Relaxed point defects in AlN (P63mc)

Each is one defect in a periodic cell, named by the atoms that it adds and removes. Nearby atoms may have rearranged, and its site needn't be the most stable one. Unless it was free, the lattice is the bulk crystal's, which may come from another functional.

Cr in place of one Al atom (Al31CrN32, charge -3, atomic moments summing to 3.3 μB), loosely relaxed in r2SCAN:
64
Lattice="-1.5534 8.0718 -4.9788 -1.5534 8.0718 4.9788 7.7671 2.6906 -4.9788" pbc="T T T"
N 4.64 9.856 -8.046
Al 6.207 8.98 -7.472
Al 4.656 11.671 -7.505
N 4.638 6.298 -5.557
N 0.335 8.879 -5.57
N 3.178 8.979 -5.573
N 6.227 8.989 -5.583
N 1.578 11.674 -5.559
N 4.643 11.654 -5.594
N 3.107 14.344 -5.565
N 4.652 16.988 -5.55
Al -0.026 7.202 -4.983
Al 3.086 7.202 -4.982
Al 6.228 7.178 -4.985
Al 4.692 9.883 -4.983
Al 3.132 12.554 -4.954
Al 4.655 15.232 -4.972
Al 4.565 4.506 -4.95
Al 1.646 9.89 -4.947
N 1.561 4.506 -3.084
N 4.623 4.511 -3.054
N 0.007 7.162 -3.07
N 3.103 7.189 -3.078
N 6.204 7.218 -3.083
N 4.644 9.845 -3.113
N 1.588 9.887 -3.05
N 0.023 12.556 -3.091
N 3.148 12.556 -3.068
N 1.561 15.242 -3.066
N 4.64 15.262 -3.081
N -1.555 9.877 -2.907
Al -0.003 3.599 -2.493
Al 3.089 3.571 -2.48
Al 1.557 6.282 -2.484
Al 4.668 6.301 -2.487
Al 0.002 8.981 -2.524
Al 3.123 8.985 -2.462
Al 6.224 9.061 -2.463
Al -1.557 11.672 -2.528
Al 1.589 11.673 -2.469
Al 0.004 14.346 -2.483
Al 3.119 14.334 -2.476
Al 1.522 17.047 -2.483
Al 4.835 11.624 -2.388
N -0.004 3.709 -0.646
N 1.586 6.274 -0.595
N 0.033 8.949 -0.618
N 3.105 8.934 -0.569
N 4.325 11.565 -0.589
N -1.572 11.707 -0.631
N 1.473 11.661 -0.58
N 0.002 14.331 -0.585
Cr 0.001 1.51 -0.171
Al -1.544 9.888 -0.127
Al 1.543 4.462 -0.011
Al 0.024 7.172 -0.018
Al 3.113 7.165 0.015
Al 1.548 9.862 0.015
Al 4.672 9.887 0.007
Al -0.041 12.558 0.002
N -1.547 9.979 1.721
N 0.041 7.145 1.853
N 1.521 9.862 1.904
Al -0.159 8.932 2.582

Cr in place of one Al atom (Al31CrN32, charge -2, atomic moments summing to 3.7 μB), relaxed in r2SCAN:
64
Lattice="-1.5534 8.0718 -4.9788 -1.5534 8.0718 4.9788 7.7671 2.6906 -4.9788" pbc="T T T"
N 4.654 9.863 -8.053
Al 3.103 8.973 -7.461
Al 6.214 8.972 -7.465
Al 4.66 11.658 -7.45
N 0.171 8.872 -5.671
N 4.645 6.289 -5.576
N 3.125 8.973 -5.566
N 6.202 8.99 -5.573
N 1.559 11.661 -5.579
N 3.108 14.35 -5.581
N 4.663 17.037 -5.578
N 4.626 11.648 -5.541
Al -0.005 7.198 -4.984
Al 3.096 7.183 -4.985
Al 6.224 7.166 -4.99
Al 1.533 9.86 -4.984
Al 4.659 9.867 -4.978
Al 3.095 12.559 -4.984
Al 4.653 15.258 -4.984
N 1.569 4.486 -3.097
N 4.654 4.484 -3.078
N 0.012 7.162 -3.07
N 3.111 7.174 -3.083
N 6.213 7.183 -3.078
N 1.572 9.863 -3.07
N 4.668 9.853 -3.096
N 0.001 12.564 -3.075
N 3.088 12.572 -3.101
N 1.548 15.251 -3.077
N 4.638 15.257 -3.101
N -1.547 9.863 -2.762
Al 3.106 3.584 -2.495
Al 1.561 6.265 -2.483
Al 4.669 6.274 -2.501
Al 0.011 8.963 -2.47
Al 3.123 8.97 -2.482
Al 6.217 8.973 -2.495
Al -1.551 11.662 -2.472
Al 1.552 11.659 -2.486
Al 4.658 11.663 -2.506
Al -0.005 14.352 -2.482
Al 3.104 14.353 -2.491
N -0.007 3.781 -0.689
N 4.491 11.571 -0.689
N 1.583 6.28 -0.588
N 0.043 8.946 -0.563
N 3.121 8.944 -0.588
N -1.559 11.697 -0.563
N 1.531 11.661 -0.594
N 0.006 14.335 -0.588
Al -1.549 9.864 -0.075
Al 1.536 4.46 -0.006
Al 0.012 7.155 -0.01
Al 3.112 7.173 0.002
Al 1.578 9.868 -0.01
Al 4.674 9.895 -0.006
Al 0 12.56 0
Al 3.121 12.555 -0.011
Cr 0.006 1.792 0.116
N -1.553 9.867 1.847
N 0.001 7.155 1.875
N 1.572 9.877 1.876
Al 0.005 8.967 2.467
Al -1.556 11.661 2.472

Cr in place of one Al atom (Al31CrN32, atomic moments summing to 2.6 μB), relaxed in r2SCAN:
64
Lattice="-1.5534 8.0718 -4.9788 -1.5534 8.0718 4.9788 7.7671 2.6906 -4.9788" pbc="T T T"
N 4.663 9.87 -8.06
Al 3.114 8.969 -7.469
Al 6.215 8.972 -7.467
Al 4.653 11.662 -7.47
N 4.656 6.282 -5.57
N 0.117 8.904 -5.587
N 3.135 8.969 -5.572
N 6.212 8.981 -5.571
N 1.552 11.656 -5.569
N 4.66 11.667 -5.564
N 3.103 14.354 -5.57
N 4.663 17.046 -5.568
Al 4.635 4.496 -4.971
Al 3.106 7.177 -4.983
Al 6.194 7.191 -4.972
Al 1.591 9.864 -4.973
Al 4.669 9.874 -4.98
Al 3.102 12.563 -4.984
Al 4.653 15.251 -4.984
N 1.553 4.484 -3.081
N 4.653 4.489 -3.074
N 0.005 7.17 -3.076
N 3.106 7.177 -3.083
N 6.208 7.181 -3.074
N -1.552 9.865 -3.061
N 1.562 9.866 -3.076
N 4.663 9.868 -3.08
N -0.002 12.554 -3.081
N 3.1 12.561 -3.087
N 1.554 15.248 -3.079
N 4.654 15.252 -3.088
Al -0.006 3.605 -2.498
Al 3.104 3.584 -2.49
Al 1.559 6.277 -2.49
Al 4.657 6.282 -2.488
Al 0.009 8.966 -2.494
Al 3.112 8.968 -2.49
Al 6.217 8.974 -2.489
Al -1.557 11.665 -2.492
Al 1.552 11.659 -2.489
Al 4.643 11.658 -2.497
Al 0.004 14.346 -2.491
Al 3.106 14.352 -2.49
N -0.022 3.663 -0.604
N 1.559 6.283 -0.593
N 0 8.97 -0.59
N 3.105 8.963 -0.593
N 4.58 11.643 -0.603
N -1.56 11.658 -0.586
N 1.54 11.656 -0.592
N 0.015 14.329 -0.593
Cr 0.021 1.78 -0.063
Al 1.56 4.495 0.003
Al 0.002 7.174 -0.007
Al 3.106 7.176 0.003
Al -1.552 9.866 0.009
Al 1.556 9.867 -0.007
Al 4.654 9.857 0.003
Al -0.003 12.548 -0.002
Al -1.532 15.218 0.006
N 0.004 7.167 1.891
N -1.548 9.863 1.933
N 1.564 9.868 1.891
Al 0.029 8.954 2.479

Cr in place of one Al atom (Al77CrN78, charge +3), relaxed in r2SCAN:
156
Lattice="10.874 2.6906 4.9788 6.2137 5.3812 -9.9576 -1.5534 8.0718 9.9576" pbc="T T T"
Al 7.838 6.236 -7.456
N 4.675 6.286 -5.596
N 7.757 6.283 -5.594
N 10.87 6.28 -5.572
Al 4.669 4.483 -4.978
Al 6.216 7.173 -4.965
Al 9.323 7.177 -4.973
Al 12.42 7.173 -4.976
N 4.664 4.491 -3.086
N 7.768 4.49 -3.082
N 6.216 7.174 -3.082
N 9.318 7.174 -3.081
N 12.43 7.177 -3.08
N 15.538 7.176 -3.092
N 7.764 9.864 -3.086
N 10.876 9.865 -3.087
N 13.984 9.868 -3.094
Al 3.12 3.596 -2.507
Al 6.217 3.588 -2.496
Al 4.663 6.282 -2.488
Al 7.768 6.279 -2.484
Al 10.871 6.281 -2.493
Al 13.967 6.267 -2.487
Al 15.464 8.928 -2.478
Al 6.217 8.966 -2.488
Al 9.32 8.969 -2.494
Al 12.41 8.964 -2.487
N 1.453 0.955 -0.563
N 3.109 3.59 -0.603
N 6.211 3.586 -0.593
N 4.657 6.281 -0.592
N 7.765 6.279 -0.583
N 10.875 6.286 -0.585
N 13.988 6.283 -0.59
N 6.215 8.971 -0.593
N 9.321 8.974 -0.593
N 12.436 8.972 -0.594
N 4.658 11.655 -0.603
N 7.761 11.674 -0.599
N 10.873 11.661 -0.597
N 13.983 11.658 -0.595
Al 10.875 4.484 -0.054
Al 3.171 1.839 0.014
Al 1.624 4.518 0.014
Al 4.678 4.498 -0.004
Al 7.761 4.485 -0.015
Al 3.108 7.181 -0.005
Al 6.21 7.179 -0.002
Al 9.315 7.183 -0.015
Al 12.434 7.182 -0.014
Al 4.657 9.841 -0.004
Al 7.769 9.861 -0.005
Al 10.876 9.87 -0.006
Al 13.981 9.871 0.001
Al 6.206 12.476 0.015
Al 9.327 12.552 -0.002
N 0.001 1.793 1.736
N 3.103 1.796 1.885
N 1.554 4.479 1.885
N 4.658 4.481 1.893
N 7.77 4.484 1.908
N 10.875 4.484 1.872
N 3.104 7.173 1.892
N 6.21 7.177 1.896
N 9.322 7.174 1.908
N 12.427 7.173 1.907
N 4.658 9.87 1.892
N 7.766 9.868 1.894
N 10.875 9.867 1.895
N 13.985 9.861 1.894
N 15.538 12.549 1.891
N 6.209 12.557 1.886
N 9.318 12.558 1.894
N 12.428 12.557 1.896
Al 9.325 3.588 2.374
Al 10.875 6.274 2.373
Al 3.118 3.593 2.5
Al 6.208 3.582 2.478
Al 1.557 6.295 2.49
Al 4.658 6.28 2.482
Al 7.755 6.286 2.472
Al 3.107 8.967 2.485
Al 6.212 8.971 2.484
Al 9.323 8.979 2.477
Al 12.427 8.98 2.477
Al 4.66 11.645 2.502
Al 7.782 11.65 2.492
Al 10.875 11.66 2.485
Al 13.979 11.657 2.482
Al 9.336 14.341 2.492
Al 12.42 14.344 2.477
N 0.003 3.571 4.362
N 3.11 3.583 4.383
N 6.228 3.584 4.38
N 9.421 3.645 4.417
N 10.874 6.161 4.416
N 1.553 6.269 4.383
N 4.661 6.273 4.38
N 7.765 6.279 4.376
N 3.111 8.967 4.385
N 6.217 8.971 4.382
N 9.329 8.959 4.381
N 12.415 8.958 4.381
N 4.663 11.661 4.385
N 7.767 11.663 4.385
N 10.87 11.663 4.386
N 13.974 11.66 4.381
N 12.43 14.366 4.381
Al 1.561 4.481 4.98
Al 4.656 4.487 4.976
Al 7.703 4.53 4.993
Cr 10.874 4.483 4.954
Al 3.109 7.172 4.972
Al 6.193 7.187 4.973
Al 9.248 7.209 4.993
Al 1.566 9.866 4.962
Al 4.663 9.863 4.977
Al 7.761 9.871 4.976
Al 10.872 9.875 4.979
Al 6.213 12.55 4.984
Al 9.319 12.557 4.984
Al 12.422 12.552 4.974
Al 13.986 15.168 4.995
N -0.002 7.176 6.884
N 3.106 7.174 6.871
N 6.217 7.173 6.869
N 9.32 7.17 6.865
N 1.551 9.868 6.884
N 4.659 9.867 6.876
N 7.768 9.864 6.874
N 10.873 9.862 6.876
N 9.321 12.557 6.887
N 12.429 12.559 6.873
Al -0.001 8.971 7.351
Al 1.563 6.273 7.455
Al 4.66 6.278 7.462
Al 7.753 6.285 7.479
Al 10.874 6.359 7.478
Al 3.115 8.962 7.454
Al 6.211 8.969 7.462
Al 9.317 8.986 7.469
Al 7.764 11.659 7.462
Al 10.877 11.659 7.462
N 3.09 8.966 9.358
N 6.211 8.964 9.363
N 9.322 8.96 9.366
N 7.763 11.654 9.372
N 10.882 11.656 9.371
Al 4.665 9.864 9.948
Al 7.763 9.855 9.941
Al 10.878 9.856 9.942
Al 6.21 7.172 9.955
Al 9.317 7.168 9.957
N 4.657 9.865 11.848
N 7.769 9.866 11.863
Al 9.321 8.952 12.43

Cr in place of one Al atom (Al77CrN78, charge +2, atomic moments summing to 0.9 μB), relaxed in r2SCAN:
156
Lattice="10.874 2.6906 4.9788 6.2137 5.3812 -9.9576 -1.5534 8.0718 9.9576" pbc="T T T"
Al 7.811 6.258 -7.472
N 4.672 6.284 -5.593
N 7.76 6.284 -5.593
N 10.874 6.281 -5.573
Al 4.665 4.485 -4.983
Al 7.768 4.484 -4.979
Al 6.216 7.174 -4.972
Al 9.322 7.176 -4.977
Al 12.425 7.173 -4.976
N 4.663 4.488 -3.087
N 7.77 4.486 -3.082
N 6.217 7.175 -3.083
N 9.32 7.175 -3.082
N 12.429 7.176 -3.079
N 15.537 7.175 -3.082
N 7.766 9.866 -3.084
N 10.876 9.866 -3.084
N 13.981 9.868 -3.091
Al 3.117 3.592 -2.503
Al 6.217 3.588 -2.495
Al 4.664 6.279 -2.49
Al 7.769 6.278 -2.488
Al 10.873 6.279 -2.493
Al 13.973 6.271 -2.487
Al 15.491 8.949 -2.492
Al 6.216 8.968 -2.49
Al 9.321 8.969 -2.493
Al 12.417 8.966 -2.489
N 1.485 0.919 -0.589
N 3.112 3.587 -0.6
N 6.215 3.583 -0.593
N 4.659 6.279 -0.592
N 7.769 6.279 -0.587
N 10.876 6.283 -0.587
N 13.984 6.281 -0.589
N 6.216 8.97 -0.592
N 9.322 8.972 -0.592
N 12.433 8.971 -0.592
N 4.659 11.656 -0.597
N 7.761 11.67 -0.594
N 10.873 11.66 -0.593
N 13.982 11.658 -0.594
Al 3.146 1.822 0.008
Al 1.607 4.506 0.01
Al 4.675 4.49 -0.006
Al 7.764 4.485 -0.013
Al 10.876 4.485 -0.036
Al 3.108 7.179 -0.005
Al 6.213 7.176 -0.004
Al 9.319 7.18 -0.01
Al 12.432 7.18 -0.009
Al 4.66 9.85 -0.003
Al 7.769 9.864 -0.004
Al 10.876 9.868 -0.003
Al 13.983 9.868 -0.001
Al 6.207 12.505 0.016
Al 9.325 12.552 0
Al 12.426 12.554 0
N 0 1.797 1.787
N 3.108 1.796 1.888
N 1.557 4.483 1.89
N 4.662 4.485 1.893
N 7.769 4.486 1.9
N 10.874 4.488 1.885
N 3.107 7.174 1.893
N 6.212 7.176 1.895
N 9.321 7.174 1.906
N 12.426 7.172 1.906
N 4.66 9.866 1.894
N 7.765 9.865 1.896
N 10.875 9.864 1.898
N 13.985 9.863 1.895
N 6.211 12.556 1.896
N 9.319 12.557 1.898
N 12.429 12.556 1.899
N 15.538 12.555 1.893
Al 9.322 3.591 2.413
Al 10.873 6.278 2.413
Al 3.118 3.592 2.494
Al 6.212 3.586 2.48
Al 1.557 6.29 2.491
Al 4.66 6.28 2.487
Al 7.757 6.283 2.478
Al 3.108 8.967 2.489
Al 6.212 8.969 2.489
Al 9.321 8.976 2.482
Al 12.429 8.975 2.481
Al 4.66 11.648 2.499
Al 7.776 11.653 2.492
Al 10.875 11.659 2.485
Al 13.982 11.658 2.484
Al 9.332 14.345 2.488
Al 12.425 14.346 2.481
N 0.003 3.576 4.365
N 3.11 3.585 4.383
N 6.228 3.585 4.381
N 9.389 3.607 4.392
N 10.875 6.218 4.423
N 1.554 6.273 4.386
N 4.66 6.275 4.385
N 7.763 6.277 4.38
N 3.109 8.968 4.388
N 6.217 8.97 4.388
N 9.326 8.96 4.385
N 12.421 8.96 4.384
N 4.663 11.66 4.388
N 7.768 11.662 4.388
N 10.873 11.659 4.386
N 13.977 11.66 4.385
N 12.431 14.36 4.384
Cr 10.872 4.491 4.942
Al 1.559 4.483 4.978
Al 4.66 4.485 4.977
Al 7.728 4.514 4.988
Al 3.108 7.174 4.975
Al 6.199 7.182 4.975
Al 9.266 7.197 4.991
Al 1.561 9.866 4.968
Al 4.661 9.864 4.977
Al 7.765 9.87 4.977
Al 10.873 9.87 4.98
Al 9.322 12.557 4.981
Al 12.424 12.554 4.976
Al 13.986 15.195 4.997
N -0.001 7.179 6.881
N 3.105 7.175 6.874
N 6.214 7.174 6.873
N 9.318 7.174 6.87
N 1.554 9.867 6.879
N 4.661 9.866 6.876
N 7.767 9.865 6.876
N 10.875 9.864 6.877
N 9.323 12.557 6.882
N 12.43 12.557 6.876
Al 0 8.973 7.393
Al 1.558 6.276 7.461
Al 4.658 6.279 7.466
Al 7.756 6.283 7.474
Al 10.875 6.332 7.469
Al 3.113 8.965 7.458
Al 6.213 8.968 7.466
Al 9.319 8.982 7.469
Al 7.768 11.66 7.465
Al 10.877 11.66 7.464
N 3.092 8.965 9.361
N 6.212 8.965 9.366
N 9.323 8.965 9.366
N 7.766 11.656 9.371
N 10.878 11.657 9.37
Al 7.766 9.859 9.946
Al 10.877 9.861 9.948
Al 9.319 7.172 9.955
Al 4.662 9.862 9.951
N 4.661 9.867 11.852
N 7.769 9.869 11.859
Al 9.321 8.962 12.436

Mn in place of one Al atom (Al31MnN32, charge +2, atomic moments summing to 1.9 μB), relaxed in r2SCAN:
64
Lattice="-1.5534 8.0718 -4.9788 -1.5534 8.0718 4.9788 7.7671 2.6906 -4.9788" pbc="T T T"
N 4.661 9.857 -8.054
Al 6.217 8.959 -7.461
Al 4.615 11.63 -7.472
N 4.654 6.284 -5.572
N 3.092 8.971 -5.567
N 6.22 8.955 -5.564
N 1.564 11.666 -5.571
N 4.673 11.66 -5.589
N 3.107 14.352 -5.563
N 4.662 17.03 -5.571
N -0.059 9.004 -5.547
Al 4.627 4.525 -4.956
Al 3.097 7.182 -4.971
Al 6.163 7.187 -4.956
Al 1.591 9.907 -4.954
Al 4.66 9.862 -4.987
Al 3.118 12.566 -4.983
Al 4.66 15.233 -4.982
N -1.552 9.865 -3.169
N 1.55 4.481 -3.077
N 4.659 4.489 -3.079
N -0.002 7.17 -3.078
N 3.106 7.177 -3.074
N 6.211 7.177 -3.079
N 1.559 9.871 -3.078
N 4.663 9.872 -3.078
N 0.01 12.561 -3.075
N 3.118 12.555 -3.073
N 1.553 15.248 -3.082
N 4.668 15.241 -3.073
Al 4.671 11.662 -2.553
Al 3.105 3.588 -2.491
Al 1.559 6.274 -2.489
Al 4.654 6.283 -2.477
Al 0.051 8.941 -2.492
Al 3.115 8.968 -2.489
Al 6.214 8.973 -2.491
Al -1.549 11.715 -2.494
Al 1.566 11.663 -2.482
Al 0.006 14.363 -2.488
Al 3.102 14.354 -2.495
Al 1.546 17.031 -2.488
N 0.005 3.519 -0.569
N 1.544 6.269 -0.589
N -0.001 8.971 -0.607
N 3.111 8.984 -0.589
N -1.546 11.651 -0.611
N 1.57 11.662 -0.586
N 4.723 11.691 -0.569
N -0.007 14.363 -0.588
Mn 0.002 1.794 -0.013
Al 1.608 4.501 0.025
Al -0.002 7.173 -0.001
Al 3.107 7.176 0.002
Al 4.675 9.811 0.025
Al -1.549 9.865 -0.017
Al 1.555 9.87 0
Al 0.005 12.559 -0.007
Al -1.568 15.195 0.024
N -0.001 7.182 1.907
N -1.551 9.866 1.881
N 1.546 9.865 1.908
Al -0.007 8.973 2.428
Al -1.55 11.651 2.427

Mn in place of one Al atom (Al31MnN32, atomic moments summing to 3.7 μB), relaxed in r2SCAN:
64
Lattice="-1.5534 8.0718 -4.9788 -1.5534 8.0718 4.9788 7.7671 2.6906 -4.9788" pbc="T T T"
N 4.661 9.86 -8.059
Al 6.216 8.969 -7.467
Al 4.639 11.648 -7.475
N 4.662 6.278 -5.569
N 0.097 8.916 -5.579
N 3.128 8.97 -5.571
N 6.212 8.987 -5.572
N 1.559 11.661 -5.57
N 4.664 11.667 -5.574
N 3.108 14.351 -5.57
N 4.663 17.038 -5.57
Al 3.107 7.176 -4.985
Al 6.203 7.196 -4.978
Al 1.579 9.868 -4.979
Al 4.666 9.873 -4.983
Al 3.107 12.562 -4.984
Al 4.658 15.246 -4.984
N 1.554 4.484 -3.085
N 4.652 4.487 -3.079
N 0.003 7.169 -3.08
N 3.109 7.175 -3.086
N 6.208 7.182 -3.079
N -1.556 9.865 -3.067
N 1.561 9.868 -3.079
N 4.662 9.868 -3.083
N 0.005 12.559 -3.081
N 3.106 12.558 -3.084
N 1.557 15.245 -3.078
N 4.66 15.248 -3.085
Al 0.002 3.604 -2.486
Al 3.103 3.585 -2.491
Al 1.56 6.277 -2.491
Al 4.659 6.28 -2.49
Al 0.022 8.957 -2.497
Al 3.112 8.965 -2.491
Al 6.216 8.975 -2.491
Al -1.554 11.684 -2.497
Al 1.555 11.66 -2.489
Al 4.648 11.653 -2.487
Al 3.111 14.349 -2.489
Al 0.005 14.351 -2.49
Al 1.556 17.037 -2.489
N 0.003 3.693 -0.597
N 1.564 6.294 -0.594
N -0.006 8.974 -0.596
N 3.1 8.954 -0.594
N 4.573 11.607 -0.593
N -1.557 11.653 -0.596
N 1.539 11.654 -0.593
N 0.011 14.333 -0.593
Mn -0.001 1.793 -0.009
Al 1.568 4.505 -0.001
Al 0.003 7.176 -0.007
Al 3.109 7.175 0.002
Al 4.651 9.844 0.001
Al -1.554 9.867 0.013
Al 1.555 9.865 -0.007
Al -0.003 12.55 -0.005
Al 3.084 12.558 0.002
Al -1.541 15.227 0
N 0.004 7.173 1.893
N -1.552 9.866 1.929
N 1.559 9.866 1.893
Al 0.018 8.96 2.491

Mn in place of one Al atom (Al31MnN32, charge -2, atomic moments summing to 3.9 μB), loosely relaxed in r2SCAN:
64
Lattice="-1.5534 8.0718 -4.9788 -1.5534 8.0718 4.9788 7.7671 2.6906 -4.9788" pbc="T T T"
N 4.648 9.867 -8.055
Al 6.204 8.977 -7.469
Al 4.651 11.658 -7.453
Al 3.092 8.981 -7.445
N 0.148 8.817 -5.687
N 4.635 6.294 -5.571
N 6.181 9.007 -5.577
N 1.607 11.691 -5.618
N 3.111 14.354 -5.58
N 4.658 17.035 -5.575
N 3.084 8.994 -5.548
N 4.642 11.657 -5.546
Al 3.083 7.198 -4.979
Al 6.192 7.203 -4.997
Al 1.436 9.917 -4.953
Al 4.631 9.878 -4.97
Al 3.11 12.566 -4.982
Al 4.652 15.255 -4.991
N 1.564 4.482 -3.105
N 4.666 4.491 -3.099
N 0.006 7.166 -3.074
N 3.108 7.168 -3.077
N 6.214 7.177 -3.085
N 4.669 9.859 -3.08
N 3.098 12.57 -3.088
N 1.548 15.258 -3.071
N 4.629 15.264 -3.111
N 1.585 9.856 -3.034
N 0.006 12.576 -3.041
N -1.564 9.851 -2.848
Al 3.116 3.593 -2.511
Al 1.558 6.256 -2.471
Al 4.667 6.272 -2.5
Al 0.009 8.974 -2.472
Al 3.126 8.961 -2.477
Al 6.22 8.971 -2.495
Al -1.542 11.652 -2.481
Al 1.553 11.656 -2.484
Al 4.666 11.665 -2.471
Al -0.002 14.356 -2.483
Al 3.1 14.357 -2.488
N -0.065 3.791 -0.707
N 1.573 6.24 -0.578
N 0.03 8.942 -0.565
N 3.119 8.934 -0.582
N 4.561 11.604 -0.633
N -1.558 11.679 -0.57
N 1.545 11.653 -0.591
N 0.014 14.325 -0.587
Al 1.535 4.352 0.022
Al 0.013 7.138 -0.018
Al 3.1 7.154 0.005
Al -1.549 9.858 -0.046
Al 1.575 9.858 -0.015
Al 4.658 9.886 -0.007
Al 0.007 12.549 -0.009
Al 3.123 12.553 -0.02
Al -1.542 15.225 -0.009
Mn 0.215 1.91 0.067
N 0 7.147 1.865
N -1.551 9.867 1.865
N 1.564 9.876 1.871
Al 0.008 8.951 2.452
Al -1.568 11.674 2.456

Mn in place of one Al atom (Al31MnN32, charge -4, atomic moments summing to 2.6 μB), loosely relaxed in r2SCAN:
64
Lattice="-1.5534 8.0718 -4.9788 -1.5534 8.0718 4.9788 7.7671 2.6906 -4.9788" pbc="T T T"
N 4.63 9.846 -8.005
Al 3.058 8.983 -7.43
Al 6.202 8.956 -7.449
Al 4.633 11.646 -7.45
N 0.174 8.87 -5.943
N 4.613 6.308 -5.561
N 6.164 8.977 -5.567
N 1.597 11.672 -5.616
N 3.119 14.344 -5.572
N 4.673 16.998 -5.615
N 3.059 8.993 -5.528
N 4.617 11.64 -5.546
Al 3.046 7.211 -4.96
Al 6.207 7.169 -5
Al 4.616 9.864 -4.969
Al 3.094 12.552 -4.982
Al 4.658 15.262 -4.982
Al -0.137 7.361 -4.895
Al 1.326 9.893 -4.895
N 1.567 4.454 -3.087
N 4.65 4.489 -3.097
N 3.121 7.168 -3.054
N 6.205 7.184 -3.097
N 4.696 9.871 -3.087
N 3.092 12.593 -3.097
N 4.624 15.244 -3.097
N 1.535 15.258 -3.052
N 0.003 12.593 -3.027
N 0.038 7.054 -2.946
N 1.678 9.896 -2.946
Al -0.004 8.972 -2.654
N -1.636 9.915 -2.742
Al 3.111 3.56 -2.512
Al 4.677 6.269 -2.492
Al 6.241 8.981 -2.512
Al -1.555 11.692 -2.471
Al 1.56 11.678 -2.47
Al 4.671 11.682 -2.489
Al -0.037 14.387 -2.45
Al 3.087 14.363 -2.476
Al 1.588 6.218 -2.436
Al 3.178 8.972 -2.436
N -0.054 3.707 -0.666
N 4.53 11.648 -0.667
N 1.614 6.214 -0.554
N 0.042 8.945 -0.617
N 3.194 8.95 -0.554
N -1.557 11.709 -0.567
N 1.523 11.7 -0.588
N -0.046 14.381 -0.548
Al 0.022 7.132 -0.1
Al -1.55 9.865 -0.146
Al 1.603 9.869 -0.1
Al 1.528 4.318 0.038
Al 3.119 7.169 0.023
Al 4.793 9.973 0.038
Al -0.019 12.597 0.009
Al 3.11 12.567 -0.022
Mn 0.384 1.576 0.261
N 0.001 7.133 1.781
N -1.58 9.882 1.775
N 1.592 9.888 1.781
Al 0.001 8.969 2.265
Al -1.566 11.64 2.49

Mn in place of one Al atom (Al31MnN32, charge -3, atomic moments summing to 3.1 μB), loosely relaxed in r2SCAN:
64
Lattice="-1.5534 8.0718 -4.9788 -1.5534 8.0718 4.9788 7.7671 2.6906 -4.9788" pbc="T T T"
N 4.648 9.868 -8.044
Al 6.206 8.968 -7.457
Al 3.078 8.987 -7.443
Al 4.615 11.659 -7.433
N 0.17 8.824 -5.859
N 4.634 6.295 -5.56
N 6.172 8.989 -5.574
N 1.6 11.681 -5.611
N 3.12 14.355 -5.57
N 4.671 17.052 -5.569
N 3.072 8.992 -5.543
N 4.615 11.642 -5.534
Al -0.002 7.243 -4.961
Al 3.079 7.202 -4.972
Al 6.212 7.18 -4.992
Al 4.623 9.868 -4.962
Al 3.099 12.561 -4.97
Al 4.656 15.273 -4.973
Al 1.374 9.902 -4.918
N 1.561 4.463 -3.092
N 4.644 4.495 -3.094
N 3.11 7.168 -3.068
N 6.201 7.202 -3.081
N 4.685 9.866 -3.076
N 3.1 12.584 -3.079
N 1.547 15.261 -3.063
N 4.628 15.255 -3.092
N 0.019 7.102 -3.039
N 1.646 9.886 -2.99
N 0.006 12.585 -3.033
N -1.654 9.916 -2.749
Al -0.028 8.998 -2.634
Al 3.109 3.577 -2.509
Al 1.566 6.234 -2.455
Al 4.67 6.274 -2.491
Al 3.148 8.966 -2.464
Al 6.233 8.991 -2.494
Al -1.562 11.694 -2.466
Al 1.561 11.669 -2.473
Al 4.678 11.676 -2.469
Al -0.013 14.373 -2.477
Al 3.097 14.362 -2.475
N -0.054 3.714 -0.666
N 1.586 6.226 -0.569
N 0.028 8.944 -0.628
N 3.137 8.926 -0.576
N 4.562 11.607 -0.632
N -1.56 11.715 -0.56
N 1.539 11.678 -0.587
N -0.002 14.348 -0.575
Al 0.014 7.143 -0.069
Al -1.555 9.867 -0.125
Al 1.572 9.86 -0.075
Al 1.527 4.326 0.032
Al 3.104 7.151 0.013
Al 4.67 9.896 0.003
Al -0.001 12.57 0.006
Al 3.128 12.553 -0.014
Mn 0.379 1.696 0.232
N 0.004 7.139 1.813
N -1.567 9.876 1.804
N 1.582 9.885 1.811
Al 0.005 8.965 2.325
Al -1.568 11.648 2.488

Mn in place of one Al atom (Al31MnN32, charge -1, atomic moments summing to 4.5 μB), relaxed in r2SCAN:
64
Lattice="-1.5534 8.0718 -4.9788 -1.5534 8.0718 4.9788 7.7671 2.6906 -4.9788" pbc="T T T"
N 4.66 9.868 -8.062
Al 3.111 8.971 -7.468
Al 6.215 8.975 -7.47
Al 4.659 11.659 -7.45
N 4.661 6.279 -5.569
N 0.139 8.891 -5.626
N 3.134 8.967 -5.572
N 6.208 8.993 -5.575
N 1.553 11.659 -5.571
N 3.108 14.351 -5.576
N 4.663 17.043 -5.572
N 4.641 11.658 -5.547
Al 3.108 7.175 -4.986
Al 6.217 7.192 -4.987
Al 1.567 9.856 -4.986
Al 4.663 9.871 -4.977
Al 3.097 12.559 -4.981
Al 4.654 15.255 -4.981
N 1.564 4.488 -3.088
N 4.658 4.484 -3.08
N 0.007 7.171 -3.079
N 3.111 7.174 -3.087
N 6.214 7.179 -3.08
N 1.561 9.863 -3.078
N 4.663 9.856 -3.089
N -0.001 12.557 -3.082
N 3.094 12.565 -3.092
N 1.554 15.248 -3.078
N 4.647 15.256 -3.092
N -1.551 9.865 -2.896
Al -0.001 3.599 -2.496
Al 3.107 3.586 -2.492
Al 1.56 6.276 -2.491
Al 4.666 6.276 -2.497
Al 0.006 8.966 -2.471
Al 3.113 8.967 -2.49
Al 6.217 8.972 -2.492
Al -1.553 11.662 -2.472
Al 1.55 11.658 -2.491
Al 4.652 11.656 -2.496
Al 0.002 14.347 -2.49
Al 3.109 14.35 -2.488
N -0.001 3.742 -0.647
N 1.571 6.294 -0.595
N 3.103 8.948 -0.594
N 0.017 8.961 -0.569
N 4.527 11.586 -0.646
N -1.56 11.678 -0.569
N 1.53 11.654 -0.596
N 0.016 14.33 -0.594
Mn 0.004 1.793 0.016
Al 1.549 4.496 -0.008
Al 0.006 7.17 -0.005
Al 3.111 7.174 0.001
Al -1.554 9.867 -0.022
Al 1.563 9.865 -0.004
Al 4.65 9.865 -0.009
Al 3.094 12.547 -0.009
Al -0.002 12.553 0.002
Al -1.537 15.242 -0.008
N 0.003 7.161 1.886
N -1.553 9.866 1.889
N 1.568 9.872 1.887
Al 0.012 8.963 2.48
